Relaxed structures from a DFT study of S on O's site next to a vacancy of O in ZnO (P63mc)

They can include metastable forms, forms that only their symmetry keeps from distorting, and reference structures, such as a clean host or a free molecule. Many lattices were held, and may come from another functional. Learned potentials proposed many of the starting structures, and made any amorphous part.

A supercell with the defect (68 O, 1 S and 70 Zn atoms, charge +2), relaxed in r2SCAN:
139
Lattice="0 11.2078 -5.2115 8.0885 -8.4059 -5.2115 -8.0885 -8.4059 -5.2115" pbc="T T T"
O 0.006 -9.373 -13.659
O -0.048 -3.698 -13.611
Zn 1.59 -4.667 -13.067
Zn 0.002 -7.506 -13.009
Zn -1.638 -4.687 -12.99
Zn -3.229 -1.88 -13.002
Zn 3.229 -1.868 -13.01
Zn -0.008 -1.83 -12.984
O 1.615 -10.282 -11.051
O -1.623 -10.24 -11.064
O -3.189 -7.482 -11.092
O 1.612 -4.672 -11.09
O -4.842 0.887 -11.069
O 4.863 0.948 -11.071
O -0.066 -12.956 -10.982
O 0.014 -7.489 -11.048
O 3.233 -7.477 -11.04
O -1.622 -4.682 -11.032
O -3.224 -1.88 -11.039
O -0.002 -1.858 -11.021
O 3.234 -1.869 -11.043
O 1.613 0.941 -11.007
O -1.618 0.957 -11.009
Zn 3.22 -3.746 -10.453
Zn 4.853 -0.926 -10.46
Zn 1.645 -12.125 -10.361
Zn 0.005 -9.343 -10.405
Zn -1.588 -6.546 -10.422
Zn 1.611 -6.525 -10.44
Zn -3.22 -3.737 -10.406
Zn 0.003 -3.741 -10.448
Zn -4.839 -0.971 -10.419
Zn -1.625 -0.925 -10.428
Zn 1.622 -0.939 -10.419
Zn -6.487 1.695 -10.38
Zn 6.49 1.835 -10.395
Zn -3.263 1.882 -10.433
Zn 0 1.869 -10.366
Zn 3.247 1.874 -10.435
Zn -0.279 -14.782 -10.323
Zn -1.715 -12.05 -10.344
O -4.721 -6.479 -8.581
O 1.608 -6.523 -8.464
O 4.849 -6.527 -8.455
O 3.241 -3.755 -8.475
O 0.004 -3.74 -8.473
O 6.452 -3.734 -8.451
O -1.628 -0.939 -8.451
O 4.848 -0.921 -8.487
O -3.261 1.882 -8.456
O -1.635 4.673 -8.457
O 1.62 4.683 -8.466
O -1.633 -12.11 -8.394
O 1.617 -12.126 -8.404
O -3.248 -9.325 -8.44
O 0.003 -9.34 -8.431
O 3.242 -9.339 -8.434
O -1.571 -6.528 -8.45
O -6.455 -3.749 -8.446
O -3.232 -3.731 -8.438
O -4.839 -0.925 -8.447
O 1.626 -0.95 -8.433
O -6.479 1.847 -8.433
O 3.259 1.883 -8.449
O 6.5 1.867 -8.441
O -4.855 4.678 -8.431
O 4.856 4.67 -8.426
O 0.007 1.869 -8.336
Zn -0.013 -1.884 -7.869
Zn 3.262 -1.892 -7.869
Zn -1.68 0.911 -7.879
Zn 1.68 0.906 -7.88
Zn -0.003 3.805 -7.863
Zn -4.809 -10.352 -7.823
Zn 1.612 -10.257 -7.776
Zn 4.831 -10.321 -7.832
Zn -1.613 -10.24 -7.775
Zn -3.15 -7.457 -7.815
Zn 0.022 -7.476 -7.802
Zn 3.179 -7.468 -7.835
Zn -4.826 -4.671 -7.796
Zn -1.604 -4.659 -7.83
Zn 1.612 -4.657 -7.836
Zn 4.832 -4.662 -7.796
Zn -3.236 -1.873 -7.809
Zn -6.433 -1.829 -7.806
Zn 6.436 -1.816 -7.821
Zn -4.854 0.937 -7.8
Zn 4.881 0.934 -7.848
Zn -3.241 3.74 -7.814
Zn 3.225 3.756 -7.837
Zn -1.621 6.537 -7.827
Zn 1.615 6.544 -7.817
Zn 6.111 -7.692 -7.664
S -6.601 -7.408 -6.035
O -3.205 -7.459 -5.851
O 3.206 -7.473 -5.863
O -1.616 -4.669 -5.854
O 1.615 -4.663 -5.862
O -0.03 -1.887 -5.889
O 3.284 -1.889 -5.893
O 3.237 3.776 -5.869
O -1.632 6.514 -5.853
O -0.034 9.27 -5.857
O 0.006 -7.491 -5.821
O 6.347 -7.475 -5.796
O 4.851 -4.664 -5.834
O -4.832 -4.605 -5.836
O -3.237 -1.84 -5.834
O -1.631 0.931 -5.845
O 1.664 0.915 -5.809
O -3.237 3.725 -5.842
O 0.002 3.758 -5.839
O 1.619 6.532 -5.842
Zn 0.017 1.863 -5.743
Zn 1.625 -1.027 -5.368
Zn 3.323 1.914 -5.343
Zn -1.592 -6.525 -5.222
Zn 1.604 -6.521 -5.23
Zn 4.743 -6.501 -5.16
Zn -4.728 -6.442 -5.166
Zn -3.2 -3.701 -5.22
Zn -0.002 -3.745 -5.228
Zn 3.219 -3.735 -5.224
Zn -4.864 -0.934 -5.203
Zn -1.608 -0.942 -5.236
Zn 4.848 -0.915 -5.208
Zn -3.253 1.871 -5.226
Zn -1.643 4.666 -5.223
Zn 1.633 4.677 -5.22
Zn -0.017 7.417 -5.213
O 1.64 -1.087 -3.387
O -0.004 -3.752 -3.252
O 3.246 -3.781 -3.254
O -3.239 -3.753 -3.244
O -1.594 -0.951 -3.25
Zn 2.024 0.692 -2.946
Zn 0.019 -1.899 -2.609
Zn -0.003 4.171 -2.427
